Relaxed structures from a DFT study of these cases:
- a Si dangling bond (backed by three O) with added H near the interface of SiO2 on Si(001) (model 3)
- a Si dangling bond (backed by three O) near the interface of SiO2 on Si(001) (model 3)

They can include metastable forms and reference structures, such as a clean host or a free molecule. Learned potentials proposed many of the starting structures, and made any amorphous part.

A periodic cell (H7O69Si133, charge -1), relaxed in r2SCAN:
209
Lattice="10.8886 0 0 0 10.8886 0 0.5359 0.1607 30.0152" pbc="T T T"
O 8.355 2.706 0.217
O 2.833 8.209 0.167
Si 1.302 1.283 0.643
Si 4.49 4.123 0.596
Si 1.66 7.133 0.609
Si 3.959 9.326 0.627
Si 7.302 1.549 0.742
Si 9.476 3.787 0.77
Si 7.484 7.394 0.782
Si 9.178 9.104 0.763
Si 2.866 5.423 1.798
Si 2.836 0.046 1.947
Si 8.358 5.517 1.943
Si 5.605 8.225 1.947
Si 5.717 2.76 2.035
Si 0.122 8.226 2.003
Si 0.085 2.632 2.124
Si 8.343 10.859 2.103
Si 4.242 6.773 3.248
Si 4.246 1.394 3.305
Si 1.527 4.101 3.281
Si 7.015 4.167 3.379
Si 9.733 6.792 3.373
Si 1.484 9.592 3.357
Si 6.868 9.585 3.406
Si 9.676 1.296 3.5
Si 2.877 8.165 4.632
Si 2.879 2.753 4.672
Si 8.324 2.752 4.747
Si 0.194 5.436 4.718
Si 5.582 5.475 4.703
Si 8.299 8.176 4.685
Si 5.547 0.055 4.756
Si 0.169 10.873 4.817
Si 1.527 1.398 6.089
Si 6.935 1.408 6.097
Si 4.228 4.108 6.063
Si 9.706 4.09 6.092
Si 1.537 6.827 6.056
Si 6.944 6.833 6.074
Si 4.195 9.531 6.06
Si 9.648 9.512 6.102
Si 5.578 2.761 7.446
Si 2.877 5.469 7.439
Si 8.315 5.455 7.421
Si 0.144 8.158 7.429
Si 5.574 8.195 7.435
Si 2.855 10.898 7.438
Si 8.297 10.911 7.445
Si 0.155 2.731 7.466
Si 4.213 1.389 8.782
Si 9.659 1.374 8.826
Si 1.517 4.099 8.807
Si 6.954 4.109 8.806
Si 4.228 6.833 8.82
Si 9.676 6.801 8.791
Si 1.481 9.538 8.796
Si 6.921 9.564 8.807
Si 8.293 8.166 10.121
Si 5.552 0.055 10.156
Si 2.877 2.74 10.169
Si 8.291 2.743 10.191
Si 11.029 5.439 10.157
Si 5.6 5.466 10.172
Si 2.842 8.196 10.174
Si 11.02 10.888 10.176
Si 1.516 1.369 11.518
Si 4.245 4.104 11.54
Si 9.674 4.102 11.545
Si 1.498 6.788 11.523
Si 6.96 6.829 11.533
Si 9.625 9.511 11.496
Si 4.188 9.603 11.523
Si 6.876 1.411 11.553
Si 10.957 8.105 12.84
Si 5.571 8.234 12.817
Si 8.214 10.856 12.817
Si 11.053 2.722 12.864
Si 2.902 5.462 12.898
Si 8.315 5.465 12.922
Si 5.553 2.786 12.994
Si 2.845 10.938 12.953
Si 9.594 1.33 14.081
Si 1.425 9.454 14.144
Si 1.552 4.066 14.237
Si 4.265 6.911 14.212
Si 6.956 4.175 14.349
Si 9.651 6.807 14.335
Si 6.878 9.536 14.258
Si 4.184 1.425 14.396
Si 10.866 10.758 15.405
Si 8.364 2.693 15.54
Si 2.806 8.195 15.545
Si 11.092 5.409 15.593
Si 5.739 5.769 15.654
Si 8.236 8.193 15.651
Si 5.57 10.913 15.678
Si 3.007 2.973 15.788
O 1.029 0.871 16.165
Si 10.094 3.671 16.787
Si 7.251 1.159 16.927
Si 4.189 4.637 16.869
Si 1.769 6.58 16.911
Si 4.002 9.651 16.914
Si 9.379 9.756 16.911
Si 0.771 2.015 17.286
O 2.292 2.613 17.28
Si 6.882 7.135 17.265
O 2.994 5.623 17.437
O 8.329 10.914 17.435
H 3.09 10.597 17.616
O 5.001 4.012 18.13
H 9.703 4.071 18.149
O 6.726 1.994 18.226
O 1.04 7.21 18.223
O 9.97 9.001 18.239
Si 5.374 8.557 18.417
O 11.074 1.258 18.593
Si 6.296 3.412 18.878
O 7.55 4.448 18.864
O 9.52 6.457 18.98
Si 10.587 7.69 18.982
Si 7.947 6.017 19.134
O 6.021 9.817 19.269
O 4.743 7.539 19.548
Si 10.842 1.263 20.2
O 5.825 3.156 20.381
O 11.014 8.145 20.469
O 4.655 0.82 20.671
O 9.279 1.21 20.661
O 0.614 2.634 20.696
O 7.625 6.274 20.708
Si 5.639 10.431 20.736
O 0.651 10.79 20.752
O 3.2 2.982 20.87
Si 4.652 2.365 21.167
Si 4.515 7.708 21.157
O 1.555 4.981 21.401
Si 10.907 9.453 21.427
O 7.001 10.905 21.437
Si 1.771 3.364 21.549
O 2.994 7.279 21.483
O 4.844 9.255 21.528
O 9.327 9.706 21.686
Si 8.556 0.244 21.775
O 5.483 6.76 22.019
Si 6.952 6.114 22.188
Si 2.284 6.092 22.328
O 5.048 2.542 22.715
O 6.832 4.574 22.673
O 0.803 9.197 22.803
O 1.619 2.796 23.042
O 3.42 5.267 23.128
O 8.69 0.842 23.254
O 7.767 6.96 23.294
O 1.279 6.711 23.417
Si 6.053 3.47 23.592
H 1.901 3.256 23.841
Si 0.669 8.097 23.984
O 10.014 7.847 24.292
O 7.045 2.493 24.359
Si 7.845 1.11 24.633
O 5.176 4.252 24.701
Si 3.797 5.074 24.682
Si 8.583 7.241 24.671
O 6.83 10.717 24.828
H 10.731 1.845 25.067
O 2.561 4.253 25.334
O 1.439 8.595 25.293
O 4.005 6.496 25.39
O 8.746 5.84 25.456
O 7.873 8.361 25.596
O 5.337 8.731 25.764
O 8.708 1.243 25.943
Si 6.76 9.5 25.89
H 2.925 10.494 26.032
Si 10.149 2.102 26.408
Si 4.526 7.542 26.501
Si 2.188 9.329 26.532
O 9.278 3.536 26.714
O 0.756 2.914 26.835
Si 2.115 3.663 26.8
Si 9.09 5.108 26.87
O 3.344 2.707 27.241
O 3.228 8.238 27.176
O 5.615 4.082 27.435
O 6.908 10.078 27.406
O 10.414 5.88 27.482
O 5.481 6.749 27.552
O 10.367 1.018 27.695
O 5.478 1.405 27.739
O 1.127 9.79 27.65
O 2.039 4.941 27.823
O 7.822 5.444 27.855
Si 4.754 2.822 27.978
Si 6.236 5.421 28.111
Si 6.221 0.176 28.476
Si 0.71 5.537 28.532
Si 11.014 10.723 28.521
O 9.923 9.711 29.209
O 5.134 10.185 29.314
O 1.269 6.826 29.356
H 7.738 7.355 29.359
O 7.285 0.839 29.497
O 4.517 3.128 29.563
O 10.951 4.479 29.576
H 2.435 2.364 29.685
O 5.937 5.334 29.722
O 0.927 0.363 29.845

A periodic cell (H7O69Si133, charge -1), relaxed in r2SCAN:
209
Lattice="10.8886 0 0 0 10.8886 0 0.5359 0.1607 30.0152" pbc="T T T"
O 2.824 8.204 0.16
O 8.321 2.724 0.254
Si 4.381 4.139 0.6
Si 1.661 7.117 0.594
Si 3.949 9.326 0.621
Si 1.319 1.242 0.724
Si 7.248 1.572 0.749
Si 9.148 9.112 0.737
Si 9.445 3.779 0.839
Si 7.466 7.381 0.76
Si 2.814 5.423 1.845
Si 5.589 8.208 1.935
Si 2.867 0.034 1.996
Si 5.67 2.791 2.022
Si 8.333 5.524 1.972
Si 0.095 8.218 1.966
Si 8.297 10.855 2.087
Si 0.06 2.6 2.16
Si 4.253 1.4 3.332
Si 1.493 4.081 3.312
Si 4.227 6.766 3.257
Si 1.466 9.569 3.349
Si 6.982 4.165 3.387
Si 9.727 6.795 3.376
Si 6.849 9.566 3.404
Si 9.637 1.264 3.512
Si 2.86 8.153 4.636
Si 2.864 2.741 4.69
Si 8.296 2.739 4.748
Si 0.17 5.428 4.732
Si 5.561 5.469 4.718
Si 8.288 8.168 4.689
Si 5.548 0.044 4.765
Si 0.149 10.846 4.816
Si 1.509 1.376 6.089
Si 6.929 1.392 6.111
Si 4.215 4.095 6.076
Si 9.684 4.074 6.094
Si 1.528 6.809 6.064
Si 6.935 6.822 6.078
Si 4.182 9.52 6.06
Si 9.637 9.493 6.112
Si 8.302 5.439 7.426
Si 2.868 5.454 7.449
Si 0.136 8.139 7.435
Si 5.564 8.184 7.435
Si 2.843 10.883 7.439
Si 0.143 2.715 7.463
Si 5.568 2.745 7.453
Si 8.294 10.896 7.455
Si 4.205 1.369 8.784
Si 9.658 1.357 8.831
Si 1.509 4.077 8.807
Si 6.949 4.09 8.811
Si 4.225 6.817 8.823
Si 9.672 6.779 8.794
Si 1.477 9.518 8.799
Si 6.915 9.546 8.809
Si 8.29 8.146 10.12
Si 2.874 2.721 10.17
Si 8.291 2.725 10.193
Si 5.599 5.449 10.175
Si 11.027 5.418 10.159
Si 2.843 8.178 10.175
Si 5.548 10.926 10.158
Si 11.02 10.868 10.178
Si 1.52 1.344 11.518
Si 4.248 4.081 11.538
Si 9.678 4.079 11.549
Si 1.502 6.766 11.521
Si 6.965 6.806 11.534
Si 9.625 9.488 11.495
Si 4.192 9.579 11.525
Si 6.878 1.39 11.552
Si 10.959 8.08 12.834
Si 5.581 8.212 12.818
Si 8.215 10.832 12.815
Si 11.059 2.694 12.862
Si 2.91 5.441 12.894
Si 8.322 5.443 12.924
Si 5.563 2.767 12.993
Si 2.851 10.915 12.951
Si 9.599 1.301 14.076
Si 1.431 9.426 14.134
Si 1.566 4.038 14.226
Si 4.284 6.881 14.209
Si 9.662 6.782 14.334
Si 6.89 9.509 14.263
Si 4.202 1.397 14.388
Si 6.97 4.152 14.354
Si 10.882 10.738 15.398
Si 8.378 2.663 15.54
Si 2.816 8.163 15.523
Si 11.102 5.372 15.581
Si 5.768 5.756 15.663
Si 8.259 8.173 15.656
Si 5.582 10.887 15.681
Si 3.04 2.956 15.768
O 1.058 0.872 16.113
Si 10.111 3.638 16.788
Si 7.266 1.132 16.934
Si 4.221 4.612 16.866
Si 1.789 6.541 16.882
Si 4.002 9.617 16.897
Si 9.405 9.735 16.917
Si 0.81 1.992 17.263
O 2.328 2.594 17.257
Si 6.913 7.12 17.284
O 3.014 5.592 17.418
O 8.346 10.886 17.436
H 3.085 10.558 17.599
O 5.021 3.989 18.134
H 9.708 4.036 18.147
O 6.747 1.978 18.224
O 1.057 7.172 18.184
O 9.997 8.967 18.236
Si 5.379 8.54 18.406
O 11.156 1.205 18.562
Si 6.307 3.385 18.897
O 7.555 4.431 18.899
O 9.547 6.422 18.978
Si 10.62 7.65 18.966
Si 7.975 5.993 19.172
O 5.968 9.831 19.247
O 4.778 7.503 19.532
Si 10.861 1.221 20.161
O 5.825 3.103 20.388
O 11.102 8.091 20.438
O 9.278 1.141 20.516
O 4.623 0.788 20.746
O 0.606 2.601 20.679
Si 5.627 10.412 20.741
O 0.666 10.758 20.747
O 7.697 6.255 20.756
O 3.199 2.967 20.862
Si 4.552 7.656 21.144
Si 4.646 2.349 21.203
O 1.554 4.962 21.394
Si 10.897 9.406 21.371
O 7.004 10.904 21.383
Si 1.763 3.34 21.527
O 3.02 7.252 21.452
O 4.891 9.196 21.532
O 9.294 9.606 21.476
Si 8.578 0.172 21.655
O 5.504 6.673 21.985
Si 6.978 6.048 22.215
Si 2.301 6.076 22.305
O 5.024 2.586 22.746
O 6.908 4.494 22.66
O 0.704 9.174 22.8
O 1.612 2.78 23.027
O 8.858 0.699 23.113
O 3.443 5.259 23.102
O 1.327 6.717 23.41
O 7.692 6.901 23.389
Si 6.103 3.436 23.629
H 2.005 3.24 23.776
Si 0.623 8.06 23.966
H 9.191 2.675 24.21
O 9.997 7.688 24.273
Si 8.337 1.438 24.509
O 6.951 2.388 24.458
Si 3.883 5.152 24.646
O 5.277 4.364 24.681
Si 8.551 7.191 24.736
O 7.311 10.859 24.913
O 2.682 4.267 25.306
O 4.04 6.619 25.296
O 1.331 8.607 25.297
O 8.704 5.785 25.553
O 7.935 8.339 25.688
O 5.471 8.88 25.663
Si 6.94 9.641 25.849
H 2.783 10.621 25.795
O 9.249 1.175 25.918
O 0.731 2.68 26.161
Si 4.584 7.719 26.364
Si 2.145 9.454 26.41
Si 2.002 3.568 26.595
Si 10.162 2.19 26.751
Si 8.965 5.161 27.018
O 3.284 8.45 27.022
O 9.373 3.592 27.07
O 3.119 2.63 27.295
O 5.285 4.171 27.417
O 6.907 10.158 27.42
O 5.418 6.859 27.485
O 1.622 4.766 27.61
O 1.127 9.973 27.568
O 10.171 6.028 27.722
O 5.367 1.461 27.759
O 7.602 5.352 27.872
Si 4.559 2.834 27.989
O 10.546 1.308 28.09
Si 6.012 5.473 28.076
Si 6.163 0.23 28.46
Si 0.578 5.534 28.56
Si 11.095 10.771 28.627
O 9.941 9.76 29.189
O 1.385 6.742 29.282
H 7.709 7.298 29.346
O 5.105 10.219 29.319
O 7.227 0.924 29.47
O 4.375 3.143 29.582
H 2.335 2.306 29.692
O 10.937 4.48 29.66
O 5.72 5.402 29.688
O 1.049 0.187 29.987

A periodic cell (H7O69Si133, charge -1), relaxed in r2SCAN:
209
Lattice="10.8886 0 0 0 10.8886 0 0.5359 0.1607 30.0152" pbc="T T T"
O 2.824 8.199 0.152
O 8.312 2.714 0.27
Si 4.401 4.101 0.591
Si 1.667 7.101 0.585
Si 3.946 9.322 0.61
Si 1.288 1.294 0.692
Si 9.153 9.104 0.735
Si 7.252 1.562 0.789
Si 7.459 7.386 0.772
Si 9.409 3.795 0.862
Si 2.829 5.408 1.828
Si 5.582 8.217 1.942
Si 2.835 0.043 1.953
Si 5.663 2.774 2.046
Si 8.303 5.529 1.997
Si 0.099 8.202 1.96
Si 8.314 10.845 2.101
Si 0.049 2.624 2.165
Si 4.227 1.387 3.325
Si 1.496 4.091 3.311
Si 4.224 6.762 3.253
Si 1.462 9.57 3.334
Si 6.964 4.164 3.407
Si 9.719 6.796 3.381
Si 6.85 9.568 3.41
Si 9.643 1.271 3.517
Si 2.857 8.155 4.628
Si 2.857 2.741 4.689
Si 0.17 5.434 4.733
Si 5.55 5.473 4.729
Si 8.285 8.171 4.696
Si 5.536 0.044 4.762
Si 8.293 2.74 4.755
Si 0.153 10.847 4.813
Si 1.508 1.377 6.092
Si 6.919 1.394 6.111
Si 4.207 4.096 6.081
Si 9.684 4.077 6.096
Si 1.525 6.818 6.064
Si 6.933 6.824 6.084
Si 4.179 9.518 6.059
Si 9.637 9.499 6.113
Si 8.302 5.442 7.43
Si 0.135 8.146 7.438
Si 5.562 8.187 7.438
Si 2.844 10.885 7.441
Si 0.142 2.716 7.465
Si 5.566 2.75 7.457
Si 2.862 5.46 7.452
Si 8.29 10.901 7.455
Si 4.204 1.372 8.787
Si 9.655 1.361 8.833
Si 1.507 4.082 8.811
Si 6.948 4.095 8.815
Si 4.224 6.82 8.825
Si 9.671 6.784 8.797
Si 1.477 9.524 8.803
Si 6.914 9.55 8.811
Si 8.29 8.152 10.123
Si 2.874 2.726 10.173
Si 8.292 2.732 10.196
Si 11.027 5.423 10.163
Si 5.599 5.455 10.179
Si 2.843 8.184 10.178
Si 5.549 10.931 10.16
Si 11.019 10.875 10.182
Si 1.518 1.353 11.523
Si 4.249 4.087 11.543
Si 1.503 6.771 11.523
Si 6.966 6.813 11.539
Si 9.626 9.493 11.498
Si 4.193 9.585 11.528
Si 6.88 1.396 11.551
Si 9.678 4.086 11.554
Si 10.961 8.084 12.838
Si 5.583 8.22 12.822
Si 8.217 10.841 12.816
Si 11.06 2.705 12.871
Si 2.909 5.448 12.898
Si 8.325 5.451 12.93
Si 5.569 2.773 12.993
Si 2.853 10.923 12.954
Si 9.599 1.308 14.08
Si 1.432 9.432 14.135
Si 1.565 4.052 14.238
Si 4.285 6.887 14.212
Si 9.667 6.788 14.344
Si 6.893 9.521 14.264
Si 4.207 1.409 14.386
Si 6.975 4.156 14.357
Si 10.889 10.75 15.4
Si 8.388 2.674 15.55
Si 2.818 8.171 15.525
Si 11.104 5.382 15.607
Si 5.77 5.758 15.661
Si 8.267 8.191 15.655
Si 5.586 10.901 15.681
Si 3.05 2.969 15.767
O 1.072 0.894 16.09
Si 10.126 3.632 16.809
Si 7.268 1.148 16.94
Si 4.223 4.624 16.877
Si 1.793 6.562 16.903
Si 4.007 9.629 16.892
Si 9.412 9.754 16.925
Si 0.837 1.987 17.271
O 2.351 2.594 17.255
Si 6.919 7.124 17.266
O 3.018 5.608 17.424
O 8.349 10.902 17.438
H 3.092 10.564 17.602
O 5.024 3.999 18.139
O 6.749 1.989 18.231
H 9.715 4.022 18.168
O 1.076 7.218 18.203
O 9.991 8.985 18.247
Si 5.379 8.53 18.387
O 11.204 1.165 18.553
Si 6.311 3.398 18.906
O 7.561 4.445 18.886
O 9.564 6.428 18.937
Si 10.621 7.668 18.974
Si 7.994 6.003 19.144
O 6.005 9.806 19.224
O 4.755 7.506 19.509
Si 10.958 1.224 20.167
O 5.857 3.13 20.404
O 9.352 1.132 20.494
O 11.037 8.101 20.466
O 4.705 0.79 20.717
O 0.71 2.584 20.662
O 7.736 6.286 20.729
Si 5.662 10.391 20.713
O 0.723 10.733 20.745
O 3.268 2.947 20.994
Si 4.535 7.656 21.124
Si 4.707 2.334 21.24
O 1.609 4.91 21.403
Si 10.959 9.415 21.419
O 7.063 10.829 21.361
O 3.022 7.229 21.459
O 4.891 9.198 21.504
Si 8.615 0.227 21.628
Si 1.797 3.262 21.722
O 9.38 9.689 21.686
O 5.537 6.707 21.948
Si 7.006 6.099 22.179
Si 2.343 6.003 22.308
O 6.952 4.553 22.661
O 5.27 2.45 22.759
O 0.818 9.127 22.81
O 8.742 0.967 23.048
O 3.559 5.277 23.087
O 1.657 2.826 23.19
O 1.396 6.659 23.447
O 7.719 6.959 23.357
Si 6.194 3.465 23.613
H 10.527 3.674 23.681
H 9.852 3.985 23.803
Si 0.697 8.005 23.964
O 10.046 7.682 24.253
Si 8.12 1.221 24.503
O 7.237 2.573 24.473
Si 3.938 5.139 24.63
O 5.304 4.278 24.689
Si 8.595 7.198 24.694
O 7.217 10.814 24.936
O 4.211 6.621 25.241
O 1.349 8.565 25.321
O 2.741 4.452 25.439
O 9.351 1.414 25.531
O 8.686 5.802 25.528
O 7.989 8.365 25.657
O 5.476 8.878 25.775
H 2.847 10.547 25.849
Si 6.937 9.567 25.931
O 0.792 2.689 26.177
Si 4.602 7.657 26.404
Si 2.169 9.389 26.437
Si 10.198 2.229 26.627
Si 2.072 3.576 26.582
O 9.37 3.587 26.996
Si 9.004 5.17 26.981
O 3.278 8.346 27.049
O 3.205 2.603 27.227
O 5.399 4.129 27.418
O 7.013 10.175 27.447
O 5.451 6.822 27.528
O 10.257 6.003 27.627
O 1.143 9.927 27.584
O 5.43 1.429 27.735
O 1.668 4.645 27.739
O 10.386 1.175 27.869
O 7.676 5.374 27.887
Si 4.619 2.81 27.959
Si 6.081 5.44 28.097
Si 6.195 0.213 28.486
Si 0.602 5.507 28.56
Si 11.049 10.754 28.562
O 9.932 9.735 29.178
O 1.392 6.733 29.273
O 5.125 10.173 29.286
H 7.71 7.303 29.356
O 7.227 0.903 29.517
O 4.418 3.109 29.553
H 2.346 2.385 29.701
O 10.85 4.532 29.67
O 5.782 5.354 29.705
O 0.958 0.324 29.898

A periodic cell (H7O69Si133, net moment 1 μB), relaxed in r2SCAN:
209
Lattice="10.8886 0 0 0 10.8886 0 0.5359 0.1607 30.0152" pbc="T T T"
O 8.363 2.701 0.221
O 2.828 8.213 0.173
Si 1.298 1.274 0.619
Si 4.492 4.12 0.573
Si 1.655 7.136 0.59
Si 3.961 9.328 0.612
Si 7.304 1.543 0.72
Si 9.168 9.096 0.739
Si 9.485 3.787 0.755
Si 7.477 7.383 0.763
Si 2.869 5.423 1.8
Si 2.834 0.049 1.943
Si 8.355 5.515 1.942
Si 5.606 8.22 1.943
Si 5.714 2.755 2.033
Si 0.114 8.229 2.004
Si 0.1 2.631 2.116
Si 8.345 10.852 2.104
Si 4.24 6.774 3.239
Si 4.246 1.39 3.299
Si 1.529 4.102 3.276
Si 1.485 9.592 3.344
Si 7.012 4.163 3.367
Si 9.73 6.79 3.368
Si 6.869 9.58 3.401
Si 9.678 1.302 3.481
Si 2.877 8.165 4.639
Si 2.88 2.751 4.676
Si 0.195 5.435 4.719
Si 5.582 5.477 4.706
Si 8.299 8.173 4.693
Si 5.548 0.053 4.757
Si 8.323 2.751 4.752
Si 0.167 10.87 4.817
Si 1.525 1.396 6.085
Si 6.936 1.405 6.095
Si 4.229 4.108 6.059
Si 9.707 4.09 6.09
Si 1.536 6.825 6.055
Si 6.943 6.831 6.076
Si 4.196 9.531 6.06
Si 9.648 9.513 6.1
Si 2.877 5.468 7.446
Si 8.316 5.453 7.429
Si 0.146 8.157 7.436
Si 5.572 8.194 7.443
Si 2.855 10.897 7.444
Si 0.155 2.729 7.471
Si 5.579 2.761 7.451
Si 8.297 10.91 7.454
Si 4.212 1.39 8.783
Si 9.66 1.374 8.83
Si 1.517 4.097 8.809
Si 6.954 4.108 8.809
Si 4.227 6.832 8.824
Si 9.675 6.802 8.794
Si 1.482 9.538 8.8
Si 6.92 9.562 8.81
Si 8.293 8.165 10.13
Si 5.551 0.055 10.163
Si 2.878 2.74 10.178
Si 8.291 2.742 10.2
Si 11.03 5.439 10.165
Si 5.601 5.466 10.181
Si 2.843 8.195 10.184
Si 11.021 10.888 10.184
Si 1.516 1.368 11.524
Si 4.245 4.104 11.546
Si 1.498 6.787 11.529
Si 6.96 6.828 11.54
Si 9.626 9.511 11.502
Si 4.188 9.603 11.529
Si 6.874 1.412 11.557
Si 9.674 4.103 11.551
Si 10.957 8.104 12.848
Si 5.571 8.234 12.827
Si 8.212 10.855 12.823
Si 11.053 2.721 12.873
Si 2.902 5.461 12.907
Si 8.316 5.465 12.932
Si 5.554 2.786 13.004
Si 2.845 10.938 12.962
Si 9.591 1.33 14.085
Si 1.426 9.453 14.15
Si 1.552 4.066 14.245
Si 4.265 6.91 14.22
Si 9.652 6.807 14.343
Si 6.879 9.536 14.265
Si 4.185 1.426 14.402
Si 6.957 4.175 14.357
Si 10.866 10.759 15.41
Si 8.366 2.693 15.549
Si 11.093 5.409 15.602
Si 2.806 8.195 15.553
Si 5.741 5.771 15.663
Si 8.239 8.196 15.659
Si 5.571 10.913 15.685
Si 3.009 2.974 15.798
O 1.031 0.884 16.15
Si 10.095 3.672 16.796
Si 7.251 1.159 16.937
Si 4.192 4.638 16.88
Si 1.769 6.581 16.922
Si 4.002 9.652 16.92
Si 9.383 9.758 16.922
Si 0.772 2.013 17.29
O 2.294 2.611 17.285
Si 6.886 7.137 17.271
O 2.995 5.624 17.441
O 8.33 10.915 17.438
H 3.086 10.6 17.613
O 5.004 4.013 18.136
O 6.725 1.995 18.23
H 9.701 4.074 18.156
O 1.041 7.213 18.229
O 9.973 9.001 18.246
Si 5.376 8.56 18.424
O 11.072 1.24 18.583
Si 6.299 3.413 18.887
O 7.553 4.449 18.861
O 9.523 6.458 18.983
Si 10.589 7.691 18.993
Si 7.951 6.014 19.14
O 6.021 9.823 19.268
O 4.746 7.54 19.549
Si 10.845 1.261 20.195
O 5.83 3.159 20.389
O 11.013 8.148 20.478
O 4.657 0.823 20.675
O 9.284 1.213 20.657
O 0.622 2.639 20.666
O 7.622 6.271 20.71
Si 5.642 10.435 20.739
O 0.657 10.793 20.754
O 3.205 2.989 20.872
Si 4.654 2.368 21.173
Si 4.516 7.71 21.159
O 1.553 4.986 21.389
Si 10.912 9.459 21.434
O 7.005 10.908 21.436
Si 1.768 3.368 21.535
O 2.994 7.283 21.481
O 4.849 9.256 21.529
O 9.332 9.715 21.697
Si 8.559 0.252 21.774
O 5.481 6.758 22.021
Si 6.949 6.112 22.19
Si 2.281 6.093 22.319
O 5.05 2.541 22.722
O 6.831 4.575 22.683
O 0.809 9.201 22.81
O 1.597 2.799 23.026
O 3.416 5.265 23.121
O 8.689 0.86 23.251
O 7.766 6.964 23.291
O 1.28 6.71 23.414
Si 6.051 3.471 23.599
H 1.885 3.257 23.824
Si 0.671 8.095 23.983
O 10.017 7.844 24.293
O 7.04 2.498 24.379
Si 7.847 1.116 24.631
O 5.169 4.255 24.706
Si 3.789 5.074 24.674
Si 8.585 7.239 24.663
O 6.836 10.718 24.825
H 10.74 1.853 25.073
O 2.551 4.251 25.327
O 1.436 8.587 25.3
O 3.99 6.493 25.392
O 8.741 5.837 25.45
O 7.877 8.356 25.597
O 5.339 8.727 25.751
O 8.714 1.24 25.943
Si 6.763 9.494 25.875
H 2.921 10.499 26.021
Si 10.146 2.105 26.407
Si 4.523 7.543 26.489
Si 2.191 9.331 26.523
O 9.271 3.534 26.723
Si 2.112 3.664 26.791
O 0.748 2.924 26.855
Si 9.086 5.108 26.86
O 3.34 2.706 27.234
O 3.236 8.249 27.178
O 5.618 4.081 27.433
O 6.906 10.068 27.399
O 10.411 5.88 27.476
O 5.478 6.751 27.548
O 10.363 1.023 27.704
O 5.479 1.406 27.732
O 1.138 9.794 27.655
O 2.047 4.944 27.819
O 7.824 5.448 27.856
Si 4.752 2.822 27.961
Si 6.237 5.425 28.096
Si 6.222 0.173 28.456
Si 0.713 5.537 28.513
Si 11.012 10.719 28.51
O 9.917 9.699 29.193
O 1.267 6.829 29.346
H 7.729 7.346 29.341
O 5.136 10.191 29.31
O 7.29 0.834 29.484
H 2.429 2.341 29.649
O 4.513 3.124 29.554
O 10.96 4.487 29.574
O 5.937 5.336 29.716
O 0.906 0.348 29.859
